Relaxed structures from a DFT study of these cases:
- the reaction AcOH → OAc* + H* (by O-H scission; AcOH = acetic acid) on amorphous WO3 with 4.1 OH per nm² (a model of tungsten's native oxide)
- the reaction OH* + AcOH → OAc* + H2O (AcOH = acetic acid) on amorphous WO3 with 4.1 OH per nm² (a model of tungsten's native oxide)
- acetic acid adsorbed on amorphous WO3 with 4.1 OH per nm² (a model of tungsten's native oxide)

They can include metastable forms and reference structures, such as a clean host or a free molecule. Learned potentials proposed many of the starting structures, and made any amorphous part.

A slab (H6O75W24), relaxed in r2SCAN+rVV10 with the first 41 atoms held:
105
Lattice="13 0 0 -6.5 11.2583 0 0 0 30" pbc="T T F"
O 9.265 6.312 6
O 4.03 7.802 6.834
O 5.083 1.396 6.901
O 6.802 7.093 6.995
W 8.525 6.497 7.505
O 9.619 2.319 7.848
W 5.19 7.299 7.954
O -4.59 11.031 8.09
O 8.461 4.839 8.161
O -3.351 7.589 8.39
W 5.209 1.922 8.495
O -0.436 8.037 8.541
O 4.078 3.421 8.591
O 6.772 2.964 8.651
O 0 2.267 8.779
O 4.562 5.848 8.786
O 1.914 5.646 9.039
W 8.707 3.062 9.056
O 5.324 8.605 9.173
O 6.236 0.538 9.312
O -2.498 9.727 9.434
O 3.776 1.086 9.534
O 7.17 6.813 9.628
W -1.751 8.041 9.59
W 3.143 4.679 9.686
W -3.952 10.958 9.659
O -5.116 9.355 10.006
O -2.032 6.262 10.066
O 8.383 1.628 10.191
O 9.856 3.882 10.182
O 2.038 3.284 10.321
W 0.402 2.379 10.408
O 1.269 0.734 10.642
W 6.707 8.163 10.662
O -0.513 4.042 10.75
W 7.045 0.512 11.014
O 11.819 1.503 11.228
O 2.555 7.682 11.188
O 1.342 10.29 11.179
O 3.686 5.254 11.291
O -0.996 8.367 11.286
O 5.691 9.834 11.319
W -1.932 4.937 11.453
O 5.275 7.297 11.643
O 5.376 0.182 11.74
O -3.501 10.408 11.774
O 9.242 5.732 12.033
O 7.753 7.879 12.193
W 5.131 11.236 12.228
O -1.004 6.11 12.441
W 3.577 7.037 12.367
O 7.246 1.666 12.513
O 3.256 1.705 12.621
O 3.479 10.957 12.723
O 10.633 3.738 12.776
W 3.881 0.158 12.945
O 0.644 2.833 12.866
W -0.717 8.162 13.18
W 8.741 6.803 13.369
O -2.71 7.678 13.435
O 0.998 8.681 13.367
O 2.381 5.997 13.468
O 3.576 8.442 13.581
O -1.39 9.695 13.651
O 6.135 11.21 13.674
O 4.664 5.835 14.107
O 7.254 5.864 14.05
O 5.31 0.918 14.23
W 6.805 1.889 14.331
O 8.627 2.888 14.333
O 7.948 0.009 14.433
O 6.081 3.471 14.395
W 0.724 3.26 14.546
W 2.41 9.775 14.45
O -3.728 10.932 14.508
O 9.685 5.45 14.648
O 10.957 1.766 14.658
O 2.607 3.505 14.728
W 10.157 3.704 14.701
O -0.901 4.08 14.785
O -0.569 7.171 14.836
O 8.189 8.215 14.823
W 3.1 5.31 15.111
H -1.384 6.697 15.059
O 3.976 10.462 15.339
H 0.494 5.807 15.416
O 0.437 1.783 15.502
O 1.118 5.056 15.547
W 6.103 5.471 15.483
W -4.662 9.815 15.6
W 11.769 0.503 15.666
O 1.813 9.016 15.87
O 6.714 10.49 16.128
O 7.118 1.792 16.225
O 4.453 4.683 16.205
O 2.894 6.763 16.194
H 2.295 7.556 16.22
O 6.108 6.961 16.288
O 10.157 3.49 16.546
H 7.559 1.033 16.622
O 7.196 4.514 16.628
H 7.303 3.538 16.656
O -3.734 9.594 16.999
H 10.55 2.765 17.069
O 11.335 1.065 17.223

A slab (C2H8O76W24), relaxed in r2SCAN+rVV10 with the first 41 atoms held:
110
Lattice="13 0 0 -6.5 11.2583 0 0 0 30" pbc="T T F"
O 9.265 6.312 6
O 4.03 7.802 6.834
O 5.083 1.396 6.901
O 6.802 7.093 6.995
W 8.525 6.497 7.505
O 9.619 2.319 7.848
W 5.19 7.299 7.954
O -4.59 11.031 8.09
O 8.461 4.839 8.161
O -3.351 7.589 8.39
W 5.209 1.922 8.495
O -0.436 8.037 8.541
O 4.078 3.421 8.591
O 6.772 2.964 8.651
O 0 2.267 8.779
O 4.562 5.848 8.786
O 1.914 5.646 9.039
W 8.707 3.062 9.056
O 5.324 8.605 9.173
O 6.236 0.538 9.312
O -2.498 9.727 9.434
O 3.776 1.086 9.534
O 7.17 6.813 9.628
W -1.751 8.041 9.59
W 3.143 4.679 9.686
W -3.952 10.958 9.659
O -5.116 9.355 10.006
O -2.032 6.262 10.066
O 8.383 1.628 10.191
O 9.856 3.882 10.182
O 2.038 3.284 10.321
W 0.402 2.379 10.408
O 1.269 0.734 10.642
W 6.707 8.163 10.662
O -0.513 4.042 10.75
W 7.045 0.512 11.014
O 11.819 1.503 11.228
O 2.555 7.682 11.188
O 1.342 10.29 11.179
O 3.686 5.254 11.291
O -0.996 8.367 11.286
O 5.684 9.823 11.325
W -1.928 4.964 11.422
O 5.26 7.302 11.642
O 5.384 0.179 11.745
O -3.494 10.383 11.766
O 9.25 5.719 11.986
O 7.743 7.856 12.19
W 5.101 11.234 12.209
O -1.004 6.095 12.441
W 3.571 7.044 12.38
O 7.27 1.662 12.532
O 3.256 1.679 12.582
O 10.587 3.7 12.741
O 3.444 10.995 12.713
O 0.644 2.666 12.788
W 3.879 0.14 12.935
W -0.707 8.185 13.2
O -2.705 7.701 13.337
O 1.017 8.774 13.323
W 8.778 6.782 13.354
O 2.317 6.048 13.505
O 3.579 8.464 13.574
O -1.387 9.716 13.675
O 6.067 11.252 13.671
O 7.247 5.879 14.038
O 4.615 5.849 14.087
O 5.29 0.943 14.227
W 6.79 1.891 14.34
O 2.617 3.53 14.444
O 6.102 3.491 14.368
W 2.378 9.792 14.429
O 7.942 0.047 14.474
O 8.661 2.882 14.463
W 0.763 3.137 14.466
O 9.713 5.439 14.532
O -3.729 10.917 14.499
W 10.228 3.68 14.597
O -0.787 4.071 14.623
O -0.542 7.28 14.811
O 10.955 1.834 14.864
O 8.281 8.159 14.852
W 3.025 5.281 15.097
H -1.078 6.615 15.289
O 3.965 10.48 15.336
W 6.061 5.509 15.428
O 0.488 1.695 15.472
W -4.619 9.775 15.601
W 11.792 0.446 15.729
O 1.795 9.026 15.849
O 1.235 4.657 15.882
O 6.728 10.395 16.071
O 7.039 1.815 16.247
O 4.401 4.68 16.154
H 0.532 5.232 16.23
O 2.725 6.722 16.173
O 6.053 6.997 16.238
H 2.162 7.542 16.165
O 10.354 3.877 16.545
H 7.183 3.572 16.648
O 7.116 4.551 16.627
H 7.521 1.087 16.653
O -1.335 5.661 16.887
O -3.709 9.612 17.023
O 11.473 0.855 17.344
C -2.076 4.791 17.319
C -2.441 4.645 18.758
H 9.484 4.815 18.859
H 10.755 3.622 19.082
H -1.893 5.359 19.364

A slab (C2H8O76W24), relaxed in r2SCAN+rVV10 with the first 41 atoms held:
110
Lattice="13 0 0 -6.5 11.2583 0 0 0 30" pbc="T T F"
O 9.265 6.312 6
O 4.03 7.802 6.834
O 5.082 1.396 6.901
O 6.802 7.093 6.996
W 8.525 6.497 7.505
O 9.619 2.319 7.848
W 5.19 7.299 7.954
O -4.59 11.031 8.09
O 8.461 4.839 8.161
O -3.351 7.589 8.39
W 5.209 1.922 8.495
O -0.436 8.037 8.541
O 4.078 3.421 8.591
O 6.772 2.964 8.651
O 0 2.267 8.779
O 4.562 5.848 8.786
O 1.914 5.646 9.039
W 8.707 3.062 9.056
O 5.324 8.605 9.173
O 6.236 0.538 9.312
O -2.498 9.728 9.434
O 3.776 1.086 9.534
O 7.17 6.813 9.628
W -1.751 8.041 9.59
W 3.144 4.679 9.686
W -3.952 10.958 9.659
O -5.116 9.355 10.006
O -2.032 6.262 10.066
O 8.383 1.628 10.191
O 9.856 3.882 10.182
O 2.038 3.284 10.321
W 0.402 2.379 10.408
O 1.269 0.734 10.642
W 6.707 8.163 10.662
O -0.513 4.042 10.75
W 7.045 0.512 11.014
O 11.819 1.503 11.228
O 2.555 7.682 11.188
O 1.342 10.29 11.179
O 3.686 5.254 11.291
O -0.996 8.367 11.286
O 5.684 9.823 11.325
W -1.927 4.964 11.422
O 5.26 7.302 11.642
O 5.385 0.18 11.745
O -3.494 10.384 11.767
O 9.25 5.719 11.987
O 7.744 7.856 12.189
W 5.102 11.234 12.21
O -1.003 6.095 12.441
W 3.571 7.044 12.381
O 7.271 1.661 12.532
O 3.256 1.68 12.582
O 10.587 3.7 12.741
O 3.445 10.995 12.714
O 0.643 2.666 12.788
W 3.879 0.141 12.935
W -0.706 8.186 13.2
O -2.705 7.701 13.338
O 1.017 8.774 13.323
W 8.778 6.783 13.354
O 2.318 6.047 13.505
O 3.579 8.464 13.574
O -1.387 9.716 13.675
O 6.069 11.25 13.671
O 7.248 5.88 14.039
O 4.616 5.849 14.087
O 5.29 0.944 14.226
W 6.791 1.891 14.34
O 2.617 3.53 14.444
O 6.103 3.491 14.367
W 2.38 9.793 14.431
O 7.943 0.046 14.475
O 8.662 2.882 14.466
W 0.764 3.137 14.466
O 9.713 5.439 14.533
O -3.729 10.919 14.499
W 10.228 3.682 14.597
O -0.787 4.072 14.623
O -0.542 7.28 14.812
O 10.958 1.833 14.859
O 8.281 8.161 14.852
W 3.026 5.281 15.097
H -1.079 6.615 15.287
O 3.966 10.48 15.337
W 6.061 5.509 15.428
O 0.489 1.695 15.472
W -4.619 9.776 15.601
W 11.793 0.448 15.728
O 1.796 9.025 15.85
O 1.237 4.657 15.882
O 6.728 10.396 16.073
O 7.038 1.815 16.248
O 4.401 4.679 16.153
H 0.534 5.234 16.231
O 2.727 6.722 16.173
O 6.052 6.997 16.238
H 2.165 7.544 16.164
O 10.359 3.871 16.546
H 7.182 3.572 16.649
O 7.116 4.551 16.627
H 7.518 1.086 16.654
O -1.325 5.652 16.888
O -3.708 9.612 17.022
O 11.473 0.86 17.342
C -2.049 4.768 17.323
C -2.359 4.581 18.77
H 9.567 4.716 18.915
H 10.878 3.557 19.061
H -1.808 5.296 19.372

A slab (C2H10O77W24), relaxed in r2SCAN+rVV10 with the first 41 atoms held:
113
Lattice="13 0 0 -6.5 11.2583 0 0 0 30" pbc="T T F"
O 9.265 6.312 6
O 4.03 7.802 6.834
O 5.083 1.396 6.901
O 6.802 7.093 6.995
W 8.525 6.497 7.505
O 9.619 2.319 7.848
W 5.19 7.299 7.954
O -4.59 11.031 8.09
O 8.461 4.839 8.161
O -3.351 7.589 8.39
W 5.209 1.922 8.495
O -0.436 8.037 8.541
O 4.078 3.421 8.591
O 6.772 2.964 8.651
O 0 2.267 8.779
O 4.562 5.848 8.786
O 1.914 5.646 9.039
W 8.707 3.062 9.056
O 5.324 8.605 9.173
O 6.236 0.538 9.312
O -2.498 9.727 9.434
O 3.776 1.086 9.534
O 7.17 6.813 9.628
W -1.751 8.041 9.59
W 3.143 4.679 9.686
W -3.952 10.958 9.659
O -5.116 9.355 10.006
O -2.032 6.262 10.066
O 8.383 1.628 10.191
O 9.856 3.882 10.182
O 2.038 3.284 10.321
W 0.402 2.379 10.408
O 1.269 0.734 10.642
W 6.707 8.163 10.662
O -0.513 4.042 10.75
W 7.045 0.512 11.014
O 11.819 1.503 11.228
O 2.555 7.682 11.188
O 1.342 10.29 11.179
O 3.686 5.254 11.291
O -0.996 8.367 11.286
O 5.676 9.835 11.307
W -1.93 4.942 11.438
O 5.249 7.309 11.641
O 5.39 0.155 11.762
O -3.491 10.375 11.784
O 9.217 5.716 11.95
O 7.726 7.856 12.181
W 5.121 11.236 12.217
O -1.004 6.109 12.428
W 3.568 7.043 12.381
O 7.261 1.668 12.529
O 3.25 1.667 12.588
O 3.46 10.994 12.716
O 0.584 2.682 12.811
O 10.62 3.746 12.771
W 3.885 0.136 12.945
W -0.708 8.188 13.172
W 8.781 6.758 13.328
O -2.729 7.716 13.307
O 1.007 8.801 13.309
O 2.293 6.084 13.526
O 3.577 8.476 13.568
O -1.389 9.685 13.749
O 6.116 11.202 13.665
O 7.227 5.896 14.028
O 4.593 5.858 14.082
O 5.289 0.941 14.235
W 6.787 1.9 14.338
O 6.096 3.496 14.351
O 2.568 3.575 14.373
W 2.392 9.813 14.406
O 7.947 0.061 14.463
O 8.665 2.871 14.496
W 0.731 3.177 14.48
O 9.689 5.462 14.511
O -3.724 10.927 14.528
O 11.029 1.848 14.731
W 10.209 3.695 14.691
O -0.764 4.211 14.666
H -0.711 6.194 14.693
O -0.537 7.154 14.736
O 8.208 8.224 14.789
W 3.002 5.294 15.106
O 3.972 10.512 15.313
W 6.046 5.528 15.415
O 0.505 1.719 15.48
W -4.635 9.782 15.597
W 11.804 0.485 15.685
O 1.814 9.037 15.832
O 1.306 4.595 15.997
O 4.386 4.676 16.136
H 2.199 7.591 16.118
O 6.744 10.435 16.114
O 7.024 1.818 16.248
O 2.706 6.733 16.19
O 6.026 7.016 16.227
O 10.367 3.835 16.514
H 0.661 5.13 16.504
H 7.6 1.157 16.646
O 7.087 4.568 16.612
H 7.163 3.591 16.65
H -2.02 4.5 16.954
H -0.7 8.741 16.971
O -3.68 9.482 16.999
O 11.438 0.928 17.278
O -0.945 5.676 17.343
O -2.721 6.954 17.258
H -3 7.899 17.303
C -1.427 6.805 17.442
C -0.626 8.015 17.782
H 0.415 7.751 17.938
H -1.033 8.48 18.682
